Relaxed surfaces of IrGa (P213)

Miller indices refer to the conventional cell with roughly a = 4.8 Å. A slab's termination, or an adsorbate's site, needn't be the most stable one. Unless it was free, the lattice is the bulk crystal's, which may come from another functional.

A (100) slab (12 Ga and 12 Ir atoms), relaxed in r2SCAN:
24
Lattice="4.8602 0 0 0 4.8602 0 0 0 27.5497" pbc="T T F"
Ga 0.499 2.707 7.272
Ir 2.89 1.979 7.447
Ga 3.103 4.417 7.657
Ir 0.679 0.32 8.222
Ga 1.933 2.013 9.708
Ir 4.344 3.065 9.655
Ga 4.384 0.541 10.481
Ir 1.856 4.36 10.686
Ir 2.975 1.885 12.03
Ga 0.455 2.898 12.112
Ga 2.885 4.415 12.993
Ir 0.546 0.562 13.113
Ir 4.315 2.992 14.436
Ga 1.975 1.985 14.557
Ga 4.405 0.468 15.437
Ir 1.885 4.315 15.52
Ir 3.004 1.93 16.863
Ga 0.476 2.971 17.068
Ga 2.928 4.443 17.842
Ir 0.517 0.635 17.895
Ir 4.181 2.75 19.327
Ga 1.757 1.987 19.892
Ir 1.97 4.409 20.102
Ga 4.361 0.277 20.278

A (110) slab (12 Ga and 12 Ir atoms), relaxed in r2SCAN:
24
Lattice="4.8602 0 0 0 6.8733 0 0 0 24.1774" pbc="T T F"
Ga 1.863 0.176 7.206
Ga 2.984 2.923 7.787
Ir 4.291 0.805 7.947
Ir 0.572 3.323 8.567
Ir 2.925 5.256 8.713
Ga 0.45 5.718 9.309
Ir 1.856 0.977 9.573
Ga 4.403 1.728 10.232
Ga 2.025 3.494 10.542
Ga 2.905 6.233 11.189
Ir 4.361 4.199 11.273
Ir 0.53 6.831 11.951
Ir 2.96 1.761 12.226
Ir 1.931 4.393 12.905
Ga 0.475 2.359 12.989
Ga 4.455 5.097 13.636
Ga 1.973 6.863 13.945
Ir 4.286 0.742 14.604
Ga 2.88 2.874 14.868
Ir 0.495 3.336 15.465
Ir 3.002 5.269 15.611
Ir 1.861 0.913 16.23
Ga 0.554 5.668 16.39
Ga 4.293 1.543 16.971

A (201) slab (20 Ga and 20 Ir atoms), relaxed in r2SCAN:
40
Lattice="4.8602 0 0 0 10.8677 0 0 0 23.7007" pbc="T T F"
Ga 2.895 3.795 7.151
Ga 1.848 0.839 7.402
Ga 0.546 7.03 7.432
Ir 1.89 9.155 7.383
Ga 4.386 10.021 7.422
Ir 3.016 6.282 7.526
Ir 0.473 4.474 7.771
Ir 4.241 1.781 7.874
Ir 1.897 2.481 9.359
Ga 2.905 8.068 9.362
Ir 2.972 10.615 9.521
Ga 2.003 5.233 9.588
Ga 4.414 3.401 9.785
Ir 4.422 6.178 9.94
Ir 0.54 8.926 9.899
Ga 0.444 0.574 10.023
Ga 2.875 1.559 11.529
Ir 1.891 6.888 11.524
Ir 2.969 4.118 11.658
Ga 1.974 9.596 11.797
Ga 4.404 7.792 11.903
Ir 0.539 2.403 12.042
Ga 0.445 4.962 12.171
Ir 4.322 10.5 12.176
Ga 2.874 5.947 13.678
Ir 1.992 0.342 13.761
Ir 2.97 8.462 13.802
Ga 1.984 3.12 13.916
Ga 4.433 1.288 14.113
Ir 0.542 6.773 14.18
Ir 4.327 4.04 14.341
Ga 0.475 9.32 14.338
Ir 1.811 4.74 15.826
Ir 2.903 2.046 15.929
Ir 0.586 0.239 16.175
Ga 4.278 5.682 16.298
Ga 1.956 7.368 16.279
Ir 4.32 8.234 16.318
Ga 2.976 10.358 16.269
Ga 0.465 2.725 16.549

A (210) slab (20 Ga and 20 Ir atoms), relaxed in r2SCAN:
40
Lattice="4.8602 0 0 0 10.8677 0 0 0 24.705" pbc="T T F"
Ir 4.161 10.441 7.618
Ga 4.84 4.19 7.733
Ir 2.982 8.056 7.666
Ga 0.564 8.15 7.694
Ga 2.865 1.664 7.808
Ga 2.03 5.83 8.322
Ir 1.761 10.272 8.469
Ir 0.488 1.964 8.636
Ir 4.421 6.226 9.185
Ir 2.922 3.682 9.351
Ga 4.561 10.685 9.965
Ga 2.816 8.187 10.081
Ga 0.42 3.829 10.385
Ga 1.998 1.353 10.554
Ir 1.824 5.878 10.898
Ir 0.453 8.416 10.952
Ir 4.277 1.789 11.605
Ir 2.913 10.112 11.709
Ga 4.342 6.277 11.808
Ga 2.84 3.811 12.022
Ga 0.41 10.317 12.683
Ga 1.912 7.851 12.897
Ir 0.483 4.016 12.996
Ir 1.846 1.471 13.1
Ir 2.883 5.712 13.753
Ir 4.255 8.25 13.807
Ga 4.428 1.907 14.151
Ga 2.85 10.299 14.32
Ga 0.386 5.941 14.624
Ga 2.131 3.443 14.74
Ir 0.492 10.446 15.354
Ir 1.991 7.902 15.52
Ir 2.918 1.297 16.069
Ir 4.191 3.856 16.236
Ga 4.46 8.298 16.383
Ga 0.434 1.596 16.897
Ga 2.994 5.978 17.011
Ir 0.552 6.072 17.039
Ga 2.41 9.938 16.972
Ir 1.731 3.687 17.087
